Relaxed structures from a DFT study of Si in place of Al paired with C in place of N at the 180° domain wall on (21-30) in wurtzite AlN

They can include metastable forms and reference structures, such as a clean host or a free molecule. Learned potentials proposed many of the starting structures, and made any amorphous part.

The defect with the wall at one place (Al107CN107Si), relaxed in r2SCAN+rVV10:
216
Lattice="9.9454 0 0 0 8.2116 0 -0.0002 2.931 27.5021" pbc="T T T"
N 2.64 0.237 0.373
Al 4.555 0.25 0.378
N 7.613 0.237 0.372
Al 9.528 0.249 0.379
N 0.153 1.982 0.714
Al 2.068 1.968 0.716
N 5.125 1.982 0.712
Al 7.041 1.967 0.714
N 2.635 5.523 1.396
Al 4.555 5.527 1.403
N 7.608 5.523 1.394
Al 9.528 5.526 1.405
N 0.165 7.276 1.711
Al 2.052 7.269 1.701
N 5.138 7.276 1.709
Al 7.025 7.269 1.699
N 2.648 2.586 2.389
Al 4.538 2.585 2.382
N 7.621 2.586 2.386
Al 9.511 2.585 2.384
N 0.162 4.338 2.731
Al 2.053 4.343 2.722
N 5.134 4.338 2.727
Al 7.026 4.343 2.719
N 2.642 7.863 3.4
Al 4.539 7.865 3.403
N 7.615 7.862 3.398
Al 9.511 7.865 3.406
N 0.156 1.412 3.744
Al 2.054 1.41 3.743
N 5.128 1.412 3.739
Al 7.026 1.409 3.739
N 2.641 4.927 4.421
Al 4.538 4.927 4.42
N 7.615 4.926 4.415
Al 9.511 4.927 4.426
Al 7.026 6.687 4.75
N 0.155 6.688 4.757
Al 2.054 6.689 4.754
N 5.127 6.687 4.753
N 2.64 1.997 5.436
Al 4.538 1.996 5.432
N 7.613 1.995 5.43
Al 9.51 1.996 5.437
N 0.154 3.755 5.784
Al 2.051 3.756 5.775
N 5.125 3.755 5.771
Al 7.024 3.755 5.766
N 2.639 7.275 6.449
Al 4.537 7.273 6.447
N 7.612 7.272 6.444
Al 9.509 7.274 6.451
N 0.153 0.823 6.794
Al 2.051 0.823 6.79
N 5.124 0.821 6.784
Al 7.022 0.819 6.781
N 2.634 4.343 7.472
Al 4.535 4.342 7.464
N 7.613 4.34 7.455
Al 9.509 4.342 7.48
N 0.152 6.107 7.812
Al 2.049 6.105 7.803
N 5.123 6.101 7.8
Al 7.022 6.098 7.796
N 2.637 1.408 8.485
Al 4.536 1.409 8.478
N 7.607 1.404 8.47
Al 9.503 1.412 8.485
N 0.151 3.165 8.849
Al 2.047 3.166 8.822
N 5.117 3.168 8.813
Al 7.015 3.164 8.801
N 2.642 6.695 9.497
Al 4.538 6.683 9.501
N 7.614 6.686 9.486
Al 9.501 6.697 9.506
Al 2.048 8.449 9.844
N 5.123 8.439 9.827
Al 7.015 8.437 9.827
N 0.157 8.461 9.852
N 2.631 3.76 10.521
Al 4.529 3.761 10.517
N 7.614 3.754 10.474
Al 9.483 3.776 10.535
N 0.139 5.513 10.833
Al 2.063 5.511 10.819
N 5.116 5.506 10.83
Al 7.039 5.5 10.824
N 2.617 9.05 11.523
N 7.61 9.039 11.477
Al 4.545 9.059 11.501
Al 9.505 9.067 11.523
N 5.068 2.576 11.828
Al 7.02 2.567 11.823
N 0.142 2.617 11.945
Al 2.086 2.576 11.856
Al 0.255 6.125 12.597
N 2.159 6.11 12.6
Al 5.234 6.108 12.613
N 7.154 6.135 12.595
Al 2.751 7.832 12.949
N 4.66 7.848 12.939
Al 7.692 7.863 12.946
N 9.621 7.85 12.95
Si 0.233 3.187 13.629
Al 5.281 3.184 13.628
C 7.203 3.173 13.592
N 2.047 3.195 13.658
Al 2.74 4.943 13.939
N 4.606 4.93 13.935
Al 7.727 4.924 13.92
N 9.684 4.863 13.926
N 7.145 8.444 14.64
Al 0.286 8.451 14.6
N 2.164 8.452 14.617
Al 5.25 8.467 14.61
Al 7.727 2.009 14.942
N 9.692 2.052 14.898
Al 2.741 1.997 14.967
N 4.61 1.999 14.951
Al 0.285 5.523 15.649
N 2.169 5.525 15.641
Al 5.255 5.518 15.618
N 7.157 5.538 15.636
Al 2.77 7.28 15.975
N 4.661 7.28 15.966
Al 7.729 7.28 15.98
N 9.635 7.287 15.957
Al 5.254 2.58 16.635
Al 0.287 2.602 16.658
N 2.171 2.591 16.659
N 7.155 2.569 16.668
Al 2.773 4.348 16.988
N 4.668 4.344 16.979
Al 7.724 4.339 16.972
N 9.629 4.349 16.981
Al 0.279 7.864 17.66
N 2.174 7.866 17.664
Al 5.251 7.862 17.661
N 7.148 7.863 17.675
Al 2.767 9.624 18.006
N 4.662 9.623 17.999
Al 7.732 9.62 18.011
N 9.634 9.624 17.986
Al 0.274 4.931 18.679
N 2.173 4.931 18.678
Al 5.252 4.929 18.675
N 7.148 4.927 18.677
Al 2.763 6.69 19.018
N 4.66 6.688 19.016
Al 7.733 6.685 19.019
N 9.633 6.691 19.013
Al 0.275 10.207 19.691
N 2.172 10.208 19.696
Al 5.249 10.207 19.693
N 7.147 10.206 19.704
Al 2.762 3.756 20.032
N 4.659 3.756 20.03
Al 7.732 3.755 20.031
N 9.631 3.755 20.029
Al 0.274 7.274 20.709
N 2.171 7.275 20.71
Al 5.247 7.274 20.709
N 7.145 7.273 20.713
Al 2.76 9.034 21.05
N 4.657 9.034 21.049
N 9.63 9.034 21.046
Al 7.732 9.032 21.053
Al 0.272 4.34 21.724
N 2.17 4.341 21.724
Al 5.245 4.341 21.724
N 7.143 4.341 21.724
Al 2.758 6.101 22.064
N 4.656 6.1 22.063
Al 7.731 6.099 22.065
N 9.629 6.1 22.062
Al 0.27 9.619 22.743
N 2.169 9.62 22.743
Al 5.243 9.619 22.744
N 7.142 9.619 22.746
Al 2.758 3.169 23.076
N 4.655 3.169 23.078
Al 7.731 3.168 23.076
N 9.627 3.169 23.078
Al 0.27 6.686 23.756
N 2.168 6.684 23.757
Al 5.243 6.687 23.756
N 7.141 6.684 23.758
Al 2.757 8.442 24.093
N 4.654 8.445 24.098
Al 7.73 8.442 24.094
N 9.627 8.444 24.097
Al 0.27 3.752 24.776
N 2.162 3.757 24.77
Al 5.243 3.753 24.776
N 7.135 3.757 24.77
Al 2.758 5.511 25.115
N 4.648 5.509 25.11
Al 7.731 5.51 25.115
N 9.621 5.509 25.11
Al 0.272 9.038 25.797
N 2.158 9.031 25.788
Al 5.244 9.038 25.797
N 7.131 9.031 25.788
Al 2.741 10.781 26.094
N 4.661 10.784 26.102
Al 7.714 10.78 26.094
N 9.634 10.784 26.103
Al 0.256 6.128 26.782
N 2.171 6.114 26.785
Al 5.228 6.128 26.782
N 7.144 6.114 26.785
Al 2.741 7.846 27.119
Al 7.714 7.846 27.119
N 4.655 7.859 27.125
N 9.629 7.859 27.126

The defect with the wall at one place (Al107CN107Si), relaxed in r2SCAN+rVV10:
216
Lattice="9.9454 0 0 0 8.2116 0 -0.0002 2.931 27.5021" pbc="T T T"
N 2.64 0.237 0.373
Al 4.555 0.249 0.378
N 7.613 0.237 0.372
Al 9.528 0.249 0.379
N 0.153 1.982 0.714
Al 2.068 1.968 0.716
N 5.125 1.982 0.713
Al 7.041 1.968 0.715
N 2.635 5.523 1.395
Al 4.555 5.527 1.403
N 7.608 5.523 1.394
Al 9.528 5.526 1.404
N 0.165 7.276 1.711
Al 2.052 7.27 1.701
N 5.138 7.276 1.71
Al 7.025 7.269 1.7
N 2.648 2.587 2.389
Al 4.539 2.585 2.382
N 7.621 2.586 2.387
Al 9.511 2.585 2.384
N 0.162 4.339 2.73
Al 2.054 4.343 2.721
N 5.135 4.339 2.726
Al 7.026 4.343 2.719
N 2.642 7.863 3.4
Al 4.539 7.865 3.404
N 7.615 7.862 3.399
Al 9.512 7.865 3.406
N 0.156 1.412 3.744
Al 2.054 1.41 3.743
N 5.129 1.412 3.74
Al 7.027 1.408 3.74
N 2.641 4.928 4.42
Al 4.538 4.928 4.419
N 7.616 4.927 4.415
Al 9.512 4.927 4.425
N 0.155 6.689 4.758
Al 2.054 6.689 4.755
N 5.128 6.688 4.754
Al 7.027 6.687 4.752
N 2.64 1.997 5.436
Al 4.539 1.996 5.433
N 7.614 1.995 5.431
Al 9.511 1.996 5.437
N 0.155 3.755 5.782
Al 2.052 3.756 5.774
N 5.127 3.755 5.769
Al 7.025 3.755 5.766
Al 4.539 7.274 6.45
N 7.612 7.272 6.447
N 2.64 7.276 6.45
Al 9.51 7.275 6.452
N 0.154 0.824 6.795
Al 2.052 0.824 6.791
N 5.125 0.822 6.787
Al 7.023 0.82 6.783
N 2.636 4.344 7.468
Al 4.536 4.342 7.462
N 7.615 4.341 7.453
Al 9.51 4.342 7.476
N 0.153 6.106 7.811
Al 2.051 6.105 7.805
N 5.125 6.099 7.803
Al 7.025 6.096 7.803
N 2.638 1.412 8.486
Al 4.538 1.409 8.484
N 7.609 1.407 8.473
Al 9.505 1.411 8.489
N 0.153 3.168 8.844
Al 2.049 3.171 8.82
N 5.12 3.172 8.811
Al 7.018 3.17 8.802
N 2.64 6.69 9.498
Al 4.542 6.685 9.499
N 7.611 6.679 9.495
Al 9.504 6.699 9.5
Al 2.051 8.448 9.836
N 5.12 8.442 9.833
Al 7.017 8.436 9.822
N 0.154 8.465 9.857
N 2.631 3.765 10.516
Al 4.532 3.756 10.513
N 7.615 3.761 10.475
Al 9.49 3.768 10.529
N 0.16 5.515 10.848
Al 2.048 5.52 10.851
N 5.133 5.512 10.859
Al 7.029 5.508 10.874
N 2.637 9.038 11.536
Al 4.534 9.036 11.536
N 7.618 9.024 11.495
Al 9.488 9.043 11.556
Al 2.092 2.578 11.846
N 5.061 2.569 11.823
Al 7.019 2.571 11.814
N 0.14 2.611 11.939
N 2.622 6.118 12.524
Al 4.546 6.125 12.534
N 7.652 6.149 12.531
Al 9.541 6.135 12.512
N 0.157 7.866 12.872
Al 2.072 7.851 12.863
N 5.129 7.859 12.869
Al 7.05 7.871 12.862
Si 0.237 3.189 13.619
Al 5.278 3.189 13.62
C 7.195 3.169 13.583
N 2.047 3.183 13.651
N 9.71 4.852 13.932
Al 2.716 4.919 13.97
N 4.604 4.908 13.965
Al 7.71 4.905 13.951
Al 0.266 8.463 14.64
N 2.174 8.456 14.641
Al 5.238 8.474 14.647
N 7.165 8.448 14.653
Al 7.727 2.004 14.933
N 9.685 2.057 14.894
Al 2.746 1.988 14.963
N 4.61 2.001 14.951
Al 0.283 5.521 15.639
N 2.161 5.528 15.647
Al 5.253 5.516 15.613
N 7.15 5.539 15.638
Al 2.77 7.281 15.969
N 4.657 7.274 15.969
Al 7.728 7.281 15.975
N 9.627 7.28 15.959
Al 5.254 2.585 16.635
Al 0.286 2.607 16.656
N 2.17 2.593 16.655
N 7.155 2.571 16.663
Al 2.772 4.348 16.992
N 4.666 4.346 16.983
Al 7.722 4.339 16.976
N 9.626 4.352 16.98
Al 0.279 7.861 17.662
N 2.173 7.864 17.663
Al 5.25 7.861 17.664
N 7.146 7.861 17.674
Al 2.765 9.624 18.002
N 4.66 9.623 17.997
Al 7.729 9.619 18.006
N 9.633 9.624 17.981
Al 0.272 4.932 18.678
N 2.171 4.931 18.679
Al 5.25 4.929 18.676
N 7.147 4.928 18.678
Al 2.761 6.69 19.018
N 4.658 6.688 19.017
Al 7.731 6.686 19.019
N 9.631 6.691 19.014
Al 0.273 10.207 19.689
N 2.17 10.208 19.694
Al 5.247 10.207 19.692
N 7.146 10.205 19.701
Al 2.76 3.756 20.032
N 4.657 3.755 20.03
Al 7.731 3.754 20.031
N 9.63 3.754 20.028
Al 0.273 7.274 20.71
N 2.17 7.275 20.711
Al 5.245 7.274 20.71
N 7.143 7.273 20.713
Al 2.759 9.034 21.049
N 4.656 9.034 21.048
N 9.629 9.034 21.044
Al 7.73 9.032 21.051
Al 0.271 4.34 21.724
N 2.169 4.341 21.724
Al 5.244 4.34 21.724
N 7.142 4.34 21.724
Al 2.757 6.1 22.064
N 4.655 6.1 22.064
Al 7.73 6.099 22.065
N 9.628 6.1 22.062
Al 0.269 9.62 22.742
N 2.168 9.62 22.743
Al 5.242 9.62 22.744
N 7.141 9.619 22.745
Al 2.757 3.169 23.076
N 4.654 3.169 23.079
Al 7.73 3.168 23.076
N 9.626 3.169 23.078
Al 0.269 6.686 23.756
N 2.167 6.684 23.757
Al 5.242 6.686 23.756
N 7.14 6.683 23.758
Al 2.757 8.442 24.093
N 4.653 8.445 24.098
Al 7.729 8.442 24.094
N 9.626 8.444 24.097
Al 0.27 3.752 24.776
N 2.161 3.757 24.77
Al 5.242 3.753 24.777
N 7.134 3.757 24.77
Al 2.757 5.511 25.115
N 4.648 5.509 25.11
Al 7.73 5.51 25.115
N 9.621 5.509 25.11
Al 0.271 9.038 25.797
N 2.158 9.031 25.788
Al 5.244 9.038 25.797
N 7.131 9.031 25.788
Al 2.74 10.781 26.094
N 4.661 10.784 26.103
Al 7.713 10.78 26.094
N 9.634 10.784 26.103
Al 0.255 6.128 26.782
N 2.171 6.114 26.785
Al 5.228 6.128 26.782
N 7.143 6.114 26.785
Al 2.74 7.846 27.119
Al 7.714 7.846 27.119
N 4.655 7.859 27.125
N 9.629 7.859 27.125

The defect with the wall at one place (Al107CN107Si), relaxed in r2SCAN+rVV10:
216
Lattice="9.9454 0 0 0 8.2116 0 -0.0002 2.931 27.5021" pbc="T T T"
N 2.643 0.237 0.375
Al 4.558 0.25 0.38
N 7.617 0.237 0.374
Al 9.531 0.25 0.381
N 0.156 1.982 0.715
Al 2.072 1.968 0.717
N 5.129 1.982 0.714
Al 7.045 1.968 0.716
N 2.638 5.523 1.397
Al 4.559 5.527 1.405
N 7.612 5.524 1.396
Al 9.532 5.526 1.406
N 0.169 7.277 1.713
Al 2.056 7.27 1.703
N 5.142 7.277 1.711
Al 7.029 7.27 1.702
N 2.652 2.587 2.39
Al 4.543 2.585 2.384
N 7.625 2.587 2.388
Al 9.516 2.585 2.386
N 0.166 4.339 2.732
Al 2.058 4.343 2.724
N 5.139 4.339 2.729
Al 7.031 4.343 2.721
N 2.647 7.863 3.402
Al 4.544 7.865 3.406
N 7.62 7.863 3.401
Al 9.516 7.865 3.409
N 0.161 1.412 3.745
Al 2.059 1.41 3.744
N 5.133 1.412 3.741
Al 7.032 1.409 3.741
N 2.646 4.927 4.422
Al 4.543 4.928 4.422
N 7.62 4.927 4.417
Al 9.517 4.927 4.427
N 0.16 6.688 4.76
Al 2.059 6.689 4.757
N 5.133 6.688 4.756
Al 7.032 6.688 4.754
N 2.646 1.997 5.437
Al 4.544 1.996 5.435
N 7.619 1.996 5.433
Al 9.517 1.996 5.439
N 0.16 3.755 5.784
Al 2.058 3.756 5.777
N 5.132 3.756 5.773
Al 7.031 3.756 5.769
N 7.618 7.273 6.449
N 2.645 7.274 6.453
Al 4.544 7.274 6.451
Al 9.516 7.274 6.455
N 0.159 0.823 6.796
Al 2.057 0.823 6.791
N 5.131 0.822 6.787
Al 7.029 0.821 6.784
N 2.642 4.342 7.472
Al 4.541 4.343 7.466
N 7.62 4.343 7.457
Al 9.516 4.342 7.48
N 0.159 6.105 7.816
Al 2.057 6.103 7.809
N 5.131 6.101 7.806
Al 7.03 6.099 7.804
N 2.645 1.409 8.484
Al 4.543 1.409 8.481
N 7.616 1.409 8.474
Al 9.512 1.41 8.49
N 0.16 3.165 8.846
Al 2.057 3.167 8.828
N 5.127 3.17 8.816
Al 7.027 3.17 8.807
N 2.643 6.69 9.504
Al 4.545 6.688 9.502
N 7.618 6.686 9.495
Al 9.514 6.695 9.51
N 5.128 8.448 9.834
Al 7.027 8.444 9.825
Al 2.057 8.452 9.838
N 0.16 8.463 9.857
N 2.635 3.752 10.522
Al 4.539 3.759 10.511
N 7.621 3.76 10.48
Al 9.506 3.762 10.532
N 0.158 5.513 10.863
Al 2.054 5.512 10.853
N 5.13 5.516 10.859
Al 7.031 5.512 10.856
N 2.643 9.04 11.531
Al 4.54 9.038 11.531
N 7.627 9.036 11.502
Al 9.507 9.03 11.559
N 5.124 2.577 11.845
Al 7.019 2.586 11.842
Al 2.083 2.586 11.903
N 0.164 2.606 11.977
N 2.65 6.099 12.547
N 7.63 6.138 12.543
Al 4.542 6.118 12.557
Al 9.506 6.092 12.556
Al 7.048 7.878 12.85
N 0.159 7.836 12.871
Al 2.081 7.847 12.855
N 5.124 7.867 12.864
N 2.697 3.18 13.548
Al 4.621 3.198 13.546
C 7.649 3.208 13.526
Si 9.446 3.202 13.545
N 0.173 4.823 13.863
Al 2.115 4.892 13.878
N 5.108 4.959 13.898
Al 7.03 4.956 13.88
N 7.157 8.439 14.646
Al 0.274 8.474 14.629
N 2.183 8.456 14.631
Al 5.243 8.461 14.647
N 9.688 2.04 14.909
Al 2.773 1.972 14.975
N 4.683 1.981 14.986
Al 7.693 1.975 14.98
N 2.17 5.527 15.646
Al 0.259 5.518 15.654
Al 5.231 5.539 15.675
N 7.142 5.547 15.676
Al 2.763 7.274 15.959
N 4.645 7.285 15.98
Al 7.736 7.275 15.972
N 9.63 7.281 15.952
Al 0.291 2.602 16.632
N 2.176 2.591 16.646
Al 5.258 2.588 16.654
N 7.149 2.581 16.674
Al 2.765 4.348 16.979
N 4.653 4.342 16.992
Al 7.729 4.345 16.975
N 9.625 4.344 16.98
Al 0.279 7.864 17.659
N 2.172 7.864 17.659
Al 5.25 7.87 17.671
N 7.148 7.869 17.671
Al 2.763 9.623 18.002
N 4.659 9.626 18.009
Al 7.736 9.622 18.013
N 9.637 9.628 17.979
Al 0.273 4.931 18.678
N 2.17 4.93 18.675
Al 5.25 4.93 18.685
N 7.146 4.928 18.681
Al 2.76 6.69 19.014
N 4.659 6.69 19.019
Al 7.731 6.688 19.017
N 9.631 6.691 19.01
Al 0.274 10.208 19.686
N 2.171 10.209 19.693
Al 5.248 10.209 19.7
N 7.147 10.208 19.704
Al 2.76 3.757 20.03
N 4.657 3.757 20.035
Al 7.732 3.757 20.034
N 9.631 3.756 20.028
Al 0.273 7.275 20.707
N 2.171 7.275 20.708
Al 5.246 7.276 20.713
N 7.144 7.275 20.713
Al 2.759 9.035 21.049
N 9.631 9.036 21.044
N 4.657 9.035 21.053
Al 7.732 9.033 21.053
Al 0.272 4.341 21.724
N 2.17 4.342 21.724
Al 5.245 4.342 21.729
N 7.143 4.342 21.727
Al 2.758 6.101 22.064
N 4.656 6.101 22.066
Al 7.731 6.101 22.066
N 9.629 6.101 22.062
Al 0.271 9.62 22.742
N 2.17 9.62 22.743
Al 5.243 9.62 22.747
N 7.143 9.62 22.747
Al 2.759 3.17 23.077
N 4.656 3.17 23.081
Al 7.732 3.169 23.078
N 9.629 3.17 23.079
Al 0.271 6.687 23.756
N 2.169 6.685 23.757
Al 5.244 6.688 23.758
N 7.142 6.685 23.759
Al 2.759 8.443 24.094
N 4.655 8.445 24.1
Al 7.732 8.443 24.096
N 9.629 8.446 24.097
Al 0.272 3.753 24.777
N 2.164 3.758 24.771
Al 5.245 3.753 24.779
N 7.136 3.758 24.772
Al 2.759 5.511 25.116
N 4.65 5.51 25.112
Al 7.732 5.511 25.116
N 9.623 5.51 25.11
Al 0.274 9.038 25.798
N 2.161 9.032 25.789
Al 5.246 9.039 25.799
N 7.133 9.032 25.79
Al 2.743 10.782 26.096
N 4.663 10.785 26.105
Al 7.716 10.781 26.096
N 9.636 10.785 26.104
Al 0.258 6.128 26.784
N 2.174 6.114 26.786
Al 5.231 6.128 26.784
N 7.146 6.115 26.786
Al 2.744 7.847 27.121
Al 7.717 7.847 27.121
N 4.658 7.859 27.127
N 9.632 7.859 27.127

The defect with the wall at one place (Al107CN107Si), relaxed in r2SCAN+rVV10:
216
Lattice="9.9454 0 0 0 8.2116 0 -0.0002 2.931 27.5021" pbc="T T T"
N 2.643 0.238 0.374
Al 4.558 0.25 0.38
N 7.616 0.238 0.374
Al 9.531 0.25 0.38
N 0.156 1.982 0.715
Al 2.071 1.969 0.717
N 5.129 1.982 0.715
Al 7.044 1.968 0.717
N 2.639 5.524 1.397
Al 4.559 5.527 1.405
N 7.613 5.524 1.397
Al 9.533 5.527 1.406
N 0.17 7.277 1.712
Al 2.057 7.27 1.703
N 5.143 7.277 1.711
Al 7.03 7.27 1.702
N 2.654 2.587 2.39
Al 4.544 2.586 2.385
N 7.627 2.587 2.389
Al 9.517 2.586 2.386
N 0.168 4.339 2.732
Al 2.06 4.344 2.724
N 5.141 4.339 2.729
Al 7.033 4.344 2.722
N 2.649 7.864 3.402
Al 4.546 7.866 3.406
N 7.622 7.864 3.401
Al 9.519 7.866 3.408
N 0.164 1.413 3.745
Al 2.062 1.411 3.745
N 5.136 1.413 3.742
Al 7.034 1.41 3.743
N 2.65 4.928 4.422
Al 4.547 4.929 4.423
N 7.624 4.928 4.418
Al 9.52 4.928 4.427
N 0.164 6.689 4.759
Al 2.063 6.69 4.757
N 5.137 6.689 4.756
Al 7.036 6.689 4.755
N 2.651 1.998 5.437
Al 4.549 1.997 5.436
N 7.624 1.997 5.434
Al 9.521 1.997 5.439
N 0.165 3.756 5.784
Al 2.063 3.757 5.777
N 5.137 3.756 5.774
Al 7.036 3.756 5.772
N 7.624 7.275 6.449
N 2.651 7.276 6.451
Al 4.549 7.276 6.451
Al 9.521 7.276 6.454
N 0.165 0.825 6.796
Al 2.063 0.824 6.792
N 5.137 0.824 6.789
Al 7.035 0.823 6.787
N 2.65 4.344 7.471
Al 4.548 4.344 7.467
N 7.626 4.343 7.461
Al 9.523 4.343 7.479
N 0.166 6.106 7.813
Al 2.063 6.105 7.807
N 5.138 6.103 7.804
Al 7.037 6.101 7.804
N 2.652 1.412 8.485
Al 4.551 1.411 8.483
N 7.624 1.41 8.477
Al 9.52 1.412 8.489
N 0.168 3.168 8.845
Al 2.066 3.17 8.827
N 5.136 3.172 8.819
Al 7.035 3.171 8.814
N 2.652 6.692 9.5
Al 4.552 6.689 9.499
N 7.626 6.688 9.495
Al 9.521 6.696 9.506
N 5.137 8.448 9.835
Al 7.036 8.446 9.832
Al 2.066 8.452 9.841
N 0.169 8.462 9.854
N 2.65 3.759 10.521
Al 4.555 3.759 10.516
N 7.628 3.762 10.492
Al 9.515 3.765 10.533
N 0.167 5.519 10.859
Al 2.064 5.52 10.851
N 5.141 5.521 10.855
Al 7.04 5.518 10.858
N 2.649 9.036 11.535
Al 4.553 9.04 11.528
N 7.63 9.029 11.511
Al 9.515 9.034 11.549
Al 2.097 2.587 11.884
N 5.134 2.582 11.858
Al 7.041 2.586 11.862
N 0.178 2.611 11.962
N 2.657 6.11 12.543
N 7.632 6.138 12.546
Al 4.554 6.112 12.552
Al 9.513 6.088 12.55
N 0.172 7.844 12.894
Al 2.063 7.86 12.891
N 5.142 7.87 12.887
Al 7.036 7.884 12.892
N 2.706 3.171 13.561
Al 4.595 3.179 13.571
C 7.711 3.179 13.57
Si 9.493 3.179 13.569
N 0.186 4.827 13.85
Al 2.126 4.907 13.867
N 5.114 4.944 13.887
Al 7.048 4.94 13.877
Al 9.522 8.492 14.545
N 2.638 8.464 14.561
Al 4.56 8.477 14.563
N 7.618 8.457 14.577
N 0.186 2.059 14.816
Al 2.12 1.998 14.883
N 5.116 1.992 14.919
Al 7.044 1.987 14.909
Al 0.26 5.519 15.644
N 2.166 5.517 15.641
Al 5.231 5.538 15.663
N 7.135 5.541 15.671
Al 2.74 7.25 15.993
N 4.649 7.266 15.998
Al 7.72 7.254 16.002
N 9.648 7.264 15.971
Al 0.255 2.606 16.659
N 2.167 2.588 16.664
Al 5.226 2.594 16.691
N 7.135 2.588 16.702
Al 2.757 4.338 16.975
N 4.639 4.346 16.989
Al 7.72 4.336 16.969
N 9.613 4.346 16.973
Al 0.272 7.861 17.654
N 2.159 7.864 17.665
Al 5.243 7.867 17.664
N 7.135 7.87 17.674
Al 2.752 9.621 17.997
N 4.64 9.617 18.012
Al 7.725 9.624 18.007
N 9.622 9.621 17.98
Al 0.264 4.933 18.675
N 2.161 4.929 18.672
Al 5.242 4.933 18.683
N 7.138 4.93 18.678
Al 2.753 6.687 19.018
N 4.651 6.691 19.02
Al 7.723 6.687 19.021
N 9.622 6.691 19.012
Al 0.266 10.206 19.688
N 2.161 10.206 19.692
Al 5.24 10.206 19.702
N 7.138 10.205 19.705
Al 2.75 3.755 20.027
N 4.649 3.755 20.032
Al 7.723 3.756 20.03
N 9.622 3.754 20.024
Al 0.266 7.274 20.708
N 2.163 7.274 20.71
Al 5.239 7.275 20.713
N 7.137 7.274 20.714
Al 2.751 9.034 21.048
N 9.624 9.034 21.044
N 4.649 9.034 21.054
Al 7.725 9.033 21.054
Al 0.265 4.34 21.722
N 2.163 4.341 21.722
Al 5.239 4.341 21.726
N 7.137 4.341 21.726
Al 2.752 6.1 22.064
N 4.65 6.1 22.066
Al 7.725 6.099 22.066
N 9.623 6.099 22.062
Al 0.265 9.619 22.742
N 2.164 9.62 22.743
Al 5.238 9.619 22.748
N 7.137 9.619 22.748
Al 2.753 3.169 23.076
N 4.65 3.169 23.081
Al 7.726 3.168 23.077
N 9.623 3.169 23.078
Al 0.267 6.686 23.756
N 2.164 6.684 23.758
Al 5.239 6.686 23.758
N 7.137 6.684 23.759
Al 2.754 8.442 24.094
N 4.651 8.444 24.101
Al 7.728 8.442 24.096
N 9.624 8.444 24.098
Al 0.268 3.752 24.776
N 2.16 3.757 24.77
Al 5.241 3.753 24.778
N 7.133 3.757 24.772
Al 2.756 5.511 25.116
N 4.647 5.509 25.112
Al 7.729 5.511 25.116
N 9.62 5.509 25.111
Al 0.271 9.038 25.797
N 2.158 9.031 25.789
Al 5.244 9.038 25.799
N 7.131 9.031 25.791
Al 2.741 10.781 26.095
N 4.661 10.784 26.104
Al 7.714 10.781 26.096
N 9.634 10.784 26.103
Al 0.257 6.128 26.783
N 2.172 6.114 26.786
Al 5.229 6.128 26.784
N 7.145 6.115 26.786
Al 2.742 7.847 27.121
Al 7.716 7.847 27.121
N 4.657 7.859 27.127
N 9.631 7.859 27.127
